Relaxed surfaces of AsP2B3 (Cc)

Miller indices refer to the conventional cell with roughly a = 5.7 Å, b = 9.8 Å, c = 5.7 Å, beta = 109.5°. A slab's termination, or an adsorbate's site, needn't be the most stable one. Unless it was free, the lattice is the bulk crystal's, which may come from another functional.

A (010) slab (6 As, 18 B and 12 P atoms), relaxed in r2SCAN:
36
Lattice="5.6536 0 0 -1.8796 5.3305 0 0 0 26.9505" pbc="T T F"
As -0.897 2.636 6.748
P 0.948 5.328 6.85
B 2.978 1.842 7.318
B -0.742 4.576 7.331
B 1.899 4.653 8.507
P 5.605 0.031 8.585
B 0.003 2.004 8.619
P 1.842 2.7 8.562
As 2.805 0.018 10.199
B 2.834 2.062 10.157
P 4.681 2.684 10.192
B -1.021 4.655 10.22
P 5.618 0.02 11.839
B -0.088 1.993 11.827
As 1.857 2.689 11.861
B 1.888 4.734 11.916
P 4.689 2.684 13.449
B -0.932 4.662 13.405
P 2.802 0.018 13.501
B 2.835 1.996 13.545
B 0.001 2.068 15.035
As 5.624 0.024 15.09
P 1.852 2.685 15.112
B 1.799 4.659 15.123
B 2.746 1.99 16.73
P 2.794 0.019 16.758
As 4.692 2.683 16.752
B -0.933 4.727 16.793
B 1.89 4.669 18.331
P 5.609 0.034 18.388
B 0.012 1.988 18.444
P 1.839 2.697 18.366
B 3.025 1.911 19.619
B -0.789 4.507 19.632
P -0.939 2.663 20.1
As 0.99 5.302 20.203

A (11-1) slab (6 As, 18 B and 12 P atoms), relaxed in r2SCAN with the first 12 atoms held:
36
Lattice="5.6546 0 0 1.8867 6.2529 0 0 0 25.3378" pbc="T T F"
As 3.544 2.346 11.114
P 4.471 5.469 11.12
B 5.492 1.757 11.476
B 6.319 4.918 11.533
P 5.435 0.068 12.508
P 6.346 3.204 12.524
B 3.508 5.705 12.827
B 2.548 2.703 12.883
As 2.579 0.933 13.908
P 3.533 4.047 13.901
B 4.544 0.396 14.219
B 5.382 3.434 14.224
As 0.819 0.187 6.804
P 1.544 2.521 6.911
B 3.254 2.367 7.64
B 4.309 5.579 7.613
P 3.608 0.626 8.332
P 4.45 3.766 8.279
B 6.316 3.12 8.622
B 5.441 0.149 8.686
P 0.698 1.494 9.743
As 1.635 4.619 9.686
B 2.544 0.89 10.067
B 3.58 4.088 10.055
P 5.422 1.785 15.317
As 6.328 4.902 15.289
B 2.647 4.32 15.614
B 1.614 1.239 15.747
P 2.663 2.64 16.711
P 3.511 5.76 16.697
B 4.529 2.013 17.058
B 5.325 5.229 17.102
B 1.681 3.73 17.969
B 2.124 5.397 17.96
P 4.45 0.321 18.078
As 5.391 3.496 18.264

A (021) slab (6 As, 18 B and 12 P atoms), relaxed in r2SCAN with the first 14 atoms held:
36
Lattice="5.6536 0 0 0.9472 7.2387 0 0 0 24.5076" pbc="T T F"
As 5.654 0.563 10.355
B 2.861 3.067 10.546
P 4.717 3.631 10.947
B 1.917 6.188 11.195
P 3.769 6.686 11.559
B 5.684 2.105 11.699
P 1.882 2.511 12.165
B 4.748 5.121 12.251
P 0.951 5.568 12.778
B 2.768 0.903 12.893
As 4.714 1.405 13.379
B 1.828 3.963 13.502
As 3.775 4.489 13.961
B 0.981 6.993 14.153
P 1.845 7.031 7.233
B 5.634 7.151 7.561
B 4.21 1.553 7.858
P 5.647 2.744 7.86
B 2.73 5.719 8.274
P 4.628 5.828 8.521
B 1.018 1.224 8.641
P 2.829 1.643 9.174
B 5.512 4.183 9.228
As 1.826 4.676 9.721
B 3.693 0.047 9.936
P 1.876 0.329 14.548
B 4.756 2.88 14.83
P 0.976 3.343 15.207
B 3.732 6.032 15.303
P 5.563 6.412 15.773
B 1.979 1.767 15.883
B 1.125 5.011 16.187
P 3.8 2.312 16.47
B 4.918 0.793 16.724
As 2.727 5.685 17.16
As 1.056 0.849 17.591

A (101) slab (14 As, 42 B and 28 P atoms), relaxed in r2SCAN with the first 36 atoms held:
84
Lattice="9.2284 0 0 0 9.7947 0 0 0 23.7918" pbc="T T F"
B 3.494 0.811 10.206
B 8.109 4.087 10.206
B 8.081 0.882 10.32
P 4.61 2.43 10.264
P 9.225 2.468 10.264
B 3.466 4.016 10.32
P 0.002 5.711 10.258
As 4.616 5.726 10.267
B 8.036 7.279 10.265
B 3.422 7.413 10.265
As 0.002 8.966 10.267
P 4.617 8.981 10.258
B 1.187 5.708 11.838
B 5.801 8.984 11.838
As 2.308 0.829 11.9
P 6.923 0.813 11.891
B 5.728 2.382 11.897
B 1.114 2.516 11.897
P 2.309 4.084 11.891
As 6.923 4.069 11.9
P 2.303 7.327 11.897
P 6.917 7.365 11.897
B 5.773 5.779 11.953
B 1.159 8.913 11.953
B 8.108 0.811 13.471
P 9.224 2.43 13.53
P 4.61 2.468 13.53
B 3.494 4.087 13.471
As 0.001 5.726 13.533
P 4.616 5.711 13.524
B 3.421 7.279 13.53
B 8.035 7.413 13.53
P 0.001 8.981 13.524
As 4.615 8.966 13.533
B 3.465 0.882 13.586
B 8.08 4.016 13.586
As 0.067 5.722 6.781
As 4.681 8.97 6.781
P 0.067 2.43 6.894
P 4.682 2.468 6.894
P 4.679 5.712 6.886
P 0.065 8.98 6.886
B 8.385 0.811 7.325
B 3.771 4.086 7.325
B 3.702 0.876 7.358
B 8.316 4.021 7.358
B 3.695 7.293 7.368
B 8.31 7.399 7.368
P 2.282 0.813 8.612
As 6.884 0.821 8.622
B 1.117 2.388 8.635
B 5.732 2.509 8.635
As 2.27 4.077 8.622
P 6.897 4.084 8.612
B 5.817 5.71 8.565
P 6.893 7.328 8.636
P 2.278 7.364 8.636
B 1.203 8.982 8.565
B 1.136 5.78 8.663
B 5.75 8.912 8.663
B 5.789 5.715 15.117
B 1.175 8.977 15.117
P 2.255 0.814 15.163
As 6.908 0.821 15.182
B 1.115 2.394 15.159
B 5.73 2.503 15.159
As 2.294 4.077 15.182
P 6.869 4.084 15.163
B 1.157 5.772 15.24
P 6.888 7.336 15.157
P 2.273 7.356 15.157
B 5.771 8.92 15.24
B 3.696 0.818 16.4
B 8.31 4.08 16.4
B 8.303 7.297 16.424
B 3.688 7.395 16.424
B 8.387 0.868 16.499
B 3.773 4.029 16.499
P 4.678 2.406 16.897
P 0.064 2.492 16.897
P 0.003 5.697 16.893
P 4.618 8.995 16.893
As 4.737 5.741 17.019
As 0.123 8.951 17.019

A (13-3) slab (14 As, 42 B and 28 P atoms), relaxed in r2SCAN with the first 36 atoms held:
84
Lattice="9.793 0 0 3.2671 9.2356 0 0 0 23.7967" pbc="T T F"
B 5.362 7.498 10.204
B 2.1 2.839 10.262
B 8.512 2.849 10.277
B 5.295 2.972 10.269
P 6.933 4.035 10.268
As 10.207 4.034 10.26
P 3.665 4.054 10.281
B 11.783 7.459 10.271
B 8.563 7.552 10.329
P 10.214 8.645 10.262
As 3.667 8.669 10.272
P 6.931 8.657 10.271
B 6.99 0.571 11.836
B 3.619 0.532 11.903
P 2.049 1.718 11.894
As 5.296 1.743 11.904
P 8.56 1.73 11.903
B 6.996 5.148 11.894
B 3.615 5.158 11.908
B 10.191 5.281 11.901
As 5.31 6.343 11.891
P 11.829 6.343 11.9
P 8.561 6.363 11.913
B 0.399 0.625 11.961
B 8.515 2.841 13.535
B 2.093 2.88 13.467
P 3.663 4.039 13.535
P 6.945 4.027 13.526
As 10.192 4.052 13.536
B 8.511 7.467 13.54
B 11.892 7.457 13.526
B 5.294 7.59 13.533
P 3.664 8.672 13.544
P 6.932 8.652 13.532
As 10.205 8.652 13.523
B 5.295 2.934 13.593
As 3.649 4.176 6.784
As 3.679 8.729 6.792
P 10.189 4.029 6.903
P 6.97 4.11 6.895
P 6.919 8.72 6.907
P 10.214 8.717 6.89
B 5.349 3.193 7.294
B 8.565 7.838 7.327
B 2.012 3.112 7.372
B 8.554 3.133 7.399
B 5.352 7.717 7.375
B 11.793 7.738 7.374
B 3.619 0.547 8.636
B 6.99 0.529 8.631
B 0.402 0.649 8.616
P 2.04 1.698 8.639
As 5.306 1.711 8.608
P 8.561 1.694 8.644
B 6.895 5.155 8.639
B 10.255 5.183 8.557
P 5.307 6.298 8.634
As 8.569 6.333 8.615
P 11.833 6.319 8.639
B 3.662 5.234 8.682
B 6.996 5.168 15.129
B 0.336 0.543 15.169
B 3.731 0.543 15.158
B 6.928 0.641 15.198
As 2.038 1.691 15.174
P 5.301 1.712 15.178
P 8.552 1.701 15.164
B 3.608 5.153 15.167
B 10.199 5.251 15.223
As 5.299 6.314 15.187
P 8.562 6.318 15.163
P 11.838 6.317 15.163
B 5.241 3.119 16.439
B 8.617 3.122 16.426
B 8.511 7.73 16.427
B 11.886 7.736 16.427
B 2.03 3.199 16.469
B 5.301 7.824 16.47
P 3.653 4.101 16.905
P 10.196 4.112 16.906
P 3.662 8.722 16.904
P 6.943 8.721 16.892
As 6.939 4.101 17.012
As 10.196 8.718 17.016

A (33-1) slab (14 As, 42 B and 28 P atoms), relaxed in r2SCAN with the first 36 atoms held:
84
Lattice="5.6546 0 0 0.0075 15.9916 0 0 0 23.79" pbc="T T F"
B 3.51 1.969 10.204
B 5.391 15.296 10.21
P 1.669 2.662 10.253
B 1.726 4.641 10.254
As 5.433 5.333 10.254
B 5.494 7.377 10.252
As 3.528 7.998 10.267
B 3.497 10.043 10.317
P 1.64 10.658 10.272
B 1.614 12.637 10.321
P 5.421 13.322 10.257
P 3.542 15.987 10.254
B 0.676 9.967 11.842
B 4.457 12.632 11.836
As 0.718 0.003 11.886
B 0.779 2.048 11.884
As 4.467 2.669 11.899
B 4.436 4.714 11.949
P 2.58 5.328 11.904
P 0.706 7.992 11.889
P 4.482 10.658 11.886
P 2.616 13.324 11.885
B 2.673 15.303 11.887
B 2.553 7.307 11.954
P 3.519 -0.001 13.536
P 1.645 2.663 13.521
B 1.616 4.637 13.474
P 5.421 5.328 13.518
B 5.396 7.303 13.469
P 3.556 7.995 13.518
B 3.613 9.974 13.519
As 1.665 10.666 13.518
B 1.726 12.711 13.516
As 5.414 13.331 13.531
B 3.493 1.978 13.586
B 5.383 15.376 13.581
As 1.551 2.627 6.792
As 3.503 15.924 6.779
P 5.371 5.348 6.918
P 3.491 7.943 6.892
P 1.591 10.585 6.861
P 5.422 13.297 6.871
B 3.356 1.864 7.337
B 3.282 9.806 7.311
B 1.431 12.452 7.308
B 1.403 4.568 7.371
B 5.197 7.209 7.395
B 5.301 15.15 7.361
P 0.727 0.033 8.643
P 4.486 2.673 8.62
B 4.439 4.635 8.567
P 2.614 5.331 8.613
B 2.572 7.286 8.57
P 0.762 8.013 8.619
B 0.788 9.964 8.622
As 4.518 10.673 8.608
B 4.56 12.706 8.605
As 2.621 13.346 8.622
B 0.667 1.996 8.674
B 2.569 15.383 8.663
B 0.687 1.977 15.117
B 2.579 15.311 15.118
P 0.743 0.021 15.151
P 4.511 2.666 15.152
B 4.537 4.628 15.153
As 2.615 5.343 15.164
B 2.662 7.386 15.165
As 0.718 8.024 15.181
B 0.677 10.058 15.231
P 4.497 10.686 15.175
B 4.446 12.638 15.215
P 2.634 13.357 15.155
B 3.363 1.882 16.439
B 3.33 9.85 16.417
B 1.468 12.511 16.389
B 5.285 15.141 16.403
B 1.358 4.554 16.491
B 5.141 7.157 16.48
P 5.307 5.289 16.924
P 3.472 7.992 16.92
P 1.642 10.666 16.891
P 5.431 13.287 16.861
As 1.552 2.606 17.012
As 3.503 15.926 16.984
